Relaxed crystal structures

Na2ZnSnO4 (P2/m), relaxed in r2SCAN+rVV10:
{"group": "P2/m", "cell": {"a": 5.394, "b": 3.128, "c": 5.646, "beta": 108.73}, "sites": [["Na", "1a", 0, 0, 0], ["Na", "1e", 0.5, 0.5, 0], ["Zn", "1f", 0, 0.5, 0.5], ["Sn", "1g", 0.5, 0, 0.5], ["O", "2m", 0.2463, 0, 0.7031], ["O", "2n", 0.2723, 0.5, 0.2851]]}

ZnIn2SnO6 (R3), relaxed in r2SCAN+rVV10:
{"group": "R3", "cell": {"a": 5.387, "c": 14.249}, "sites": [["Zn", "3a", 0, 0, 0], ["In", "3a", 0, 0, 0.22], ["In", "3a", 0, 0, 0.7233], ["Sn", "3a", 0, 0, 0.5112], ["O", "9b", 0.0127, 0.7121, 0.6106], ["O", "9b", 0.0201, 0.3129, 0.1125]]}

ZnSnF4 (P-1), relaxed in r2SCAN+rVV10:
{"group": "P-1", "cell": {"a": 4.973, "b": 5.375, "c": 6.623, "alpha": 72.49, "beta": 70.17, "gamma": 89.43}, "sites": [["Zn", "1a", 0, 0, 0], ["Zn", "1e", 0.5, 0.5, 0], ["Sn", "2i", 0.2409, 0.7351, 0.5489], ["F", "2i", 0.0199, 0.9737, 0.31], ["F", "2i", 0.1802, 0.4578, 0.3125], ["F", "2i", 0.2318, 0.3555, 0.878], ["F", "2i", 0.3619, 0.8397, 0.8793]]}

ZnSnF4 (Cmc21), relaxed in r2SCAN+rVV10:
{"group": "Cmc2_1", "cell": {"a": 4.167, "b": 14.342, "c": 5.587}, "sites": [["Sn", "4a", 0, 0.8466, 0.46], ["Zn", "4a", 0, 0.41, 0.0025], ["F", "4a", 0, 0.3277, 0.3024], ["F", "4a", 0, 0.2896, 0.8169], ["F", "4a", 0, 0.5224, 0.2043], ["F", "4a", 0, 0.8953, 0.082]]}

ZnSnF4 (Cmc21), relaxed in r2SCANh:
{"group": "Cmc2_1", "cell": {"a": 4.179, "b": 14.411, "c": 5.681}, "sites": [["Sn", "4a", 0, 0.8453, 0.46], ["Zn", "4a", 0, 0.4106, 0.0144], ["F", "4a", 0, 0.3273, 0.3085], ["F", "4a", 0, 0.2909, 0.8304], ["F", "4a", 0, 0.5186, 0.2276], ["F", "4a", 0, 0.8936, 0.0926]]}

ZnSnN2 (Pna21), relaxed in r2SCAN+rVV10:
{"group": "Pna2_1", "cell": {"a": 5.831, "b": 6.712, "c": 5.459}, "sites": [["Zn", "4a", 0.0827, 0.125, 0], ["Sn", "4a", 0.0884, 0.6249, 0.0004], ["N", "4a", 0.0795, 0.124, 0.3744], ["N", "4a", 0.0828, 0.6259, 0.3798]]}

MgZnSnO4 (Imma), relaxed in r2SCAN+rVV10:
{"group": "Imma", "cell": {"a": 5.986, "b": 6.207, "c": 8.562}, "sites": [["Mg", "4c", 0.25, 0.25, 0.25], ["Zn", "4e", 0, 0.25, 0.6409], ["Sn", "4a", 0, 0, 0], ["O", "8h", 0, 0.0193, 0.2367], ["O", "8i", 0.2343, 0.25, 0.0044]]}

Na2ZnSnO4 (Pc), relaxed in r2SCAN+rVV10:
{"group": "Pn", "cell": {"a": 7.342, "b": 5.793, "c": 5.382, "beta": 90.15}, "sites": [["Zn", "2a", 0.13, 0.82, 0], ["Sn", "2a", 0.8766, 0.6769, 0.5035], ["Na", "2a", 0.1258, 0.1695, 0.4881], ["Na", "2a", 0.8806, 0.3124, 0.9893], ["O", "2a", 0.101, 0.7995, 0.3625], ["O", "2a", 0.9026, 0.6955, 0.8671], ["O", "2a", 0.1574, 0.1483, 0.9133], ["O", "2a", 0.853, 0.3494, 0.4155]]}
